Relaxed structures: ZnSe/Al0.75Ga0.25As on Ge(110)

Each layer is strained to the substrate's lattice, and an alloy is one quasirandom cell.

A superlattice of the two layers (Al24As32Ga8Se32Zn32), relaxed in r2SCAN:
128
Lattice="7.9903 0 0 0 11.3 0 0 0 32.005" pbc="T T T"
Zn 0.011 0.007 0.909
Zn 3.983 0.006 0.907
Zn 0.002 5.661 0.911
Zn 3.99 5.661 0.914
Se 1.997 4.185 0.993
Se 5.991 4.188 0.992
Se 1.997 9.833 0.985
Se 5.992 9.841 0.99
Se 3.994 1.325 2.99
Se 7.989 1.325 2.991
Zn 1.997 2.733 2.991
Zn 5.992 2.734 2.989
Se 0.001 6.978 2.991
Se 3.993 6.978 2.992
Zn 1.996 8.394 2.978
Zn 5.992 8.386 2.986
Se 1.997 4.16 4.981
Se 5.992 4.16 4.98
Zn -0.001 5.576 4.992
Zn 3.994 5.576 4.993
Se 1.997 9.809 4.979
Se 5.992 9.809 4.979
Zn 0 11.225 4.993
Zn 3.994 11.225 4.992
Se 0 1.336 6.994
Se 3.995 1.336 6.994
Zn 1.997 2.752 6.986
Zn 5.992 2.752 6.985
Se 0 6.986 6.994
Se 3.995 6.986 6.994
Zn 1.997 8.403 6.985
Zn 5.993 8.402 6.985
Se 1.998 4.162 8.986
Se 5.993 4.162 8.986
Zn 0 5.577 8.996
Zn 3.996 5.577 8.996
Se 1.998 9.811 8.986
Se 5.993 9.811 8.986
Zn 0 11.227 8.996
Zn 3.995 11.227 8.996
Se 0.001 1.336 10.998
Se 3.996 1.336 10.999
Zn 1.998 2.751 10.986
Zn 5.994 2.751 10.986
Se 0.001 6.986 10.999
Se 3.996 6.986 10.999
Zn 1.998 8.401 10.986
Zn 5.994 8.401 10.986
Se 1.999 4.154 12.983
Se 5.994 4.154 12.983
Zn 0.001 5.563 12.991
Zn 3.996 5.563 12.991
Se 1.999 9.804 12.983
Se 5.994 9.804 12.983
Zn 0.001 11.212 12.99
Zn 3.996 11.213 12.991
Se 0.001 1.365 14.981
Se 3.996 1.365 14.982
Se 0.001 7.016 14.982
Se 3.996 7.016 14.981
Zn 1.999 2.839 15.06
Zn 5.994 2.839 15.061
Zn 1.999 8.49 15.062
Zn 5.994 8.49 15.061
Al 0.001 0.017 17.019
Al 3.996 0.017 17.021
As 1.999 4.289 16.975
As 5.993 4.289 16.976
Al 0.001 5.667 17.02
Al 3.996 5.667 17.019
As 1.998 9.938 16.978
As 5.993 9.938 16.977
As 0.001 1.491 18.969
As 3.995 1.493 18.968
Al 1.998 2.907 18.979
Al 5.994 2.907 18.98
As 0 7.143 18.967
As 3.996 7.142 18.966
Al 2 8.553 18.983
Al 5.992 8.555 18.983
Al -0.001 0.079 20.974
Ga 3.994 0.071 20.973
As 1.998 4.306 20.986
As 5.993 4.307 20.986
Ga 0.001 5.726 20.972
Ga 3.994 5.726 20.972
As 1.993 9.959 20.982
As 5.997 9.959 20.985
As 0 1.486 22.975
As 3.995 1.487 22.977
Al 1.997 2.899 22.986
Al 5.993 2.899 22.985
As 3.999 7.133 22.977
As 7.986 7.134 22.976
Ga 1.999 8.544 22.979
Al 5.991 8.552 22.982
Al 0 0.071 24.974
Al 3.995 0.068 24.973
As 1.998 4.306 24.988
As 5.992 4.308 24.987
Al 0.001 5.719 24.976
Al 3.993 5.719 24.976
As 1.997 9.958 24.985
As 5.993 9.957 24.987
As 0.001 1.481 26.978
As 3.994 1.485 26.971
Al 1.996 2.898 26.992
Al 5.994 2.896 26.99
As -0.001 7.136 26.972
As 3.996 7.135 26.972
Al 1.999 8.544 26.986
Al 5.991 8.548 26.992
Ga 3.995 0.085 28.984
Al 7.987 0.088 28.99
As 1.997 4.311 28.997
As 5.992 4.307 28.997
Ga 3.996 5.731 28.978
Ga 7.989 5.731 28.978
As 1.994 9.967 28.985
As 5.995 9.965 28.995
Ga 1.998 8.462 30.907
Al 5.99 8.505 30.95
As 0 1.464 30.998
As 3.994 1.463 30.998
Al 1.997 2.844 30.953
Al 5.992 2.843 30.955
As 4.006 7.101 30.997
As 7.978 7.103 30.994
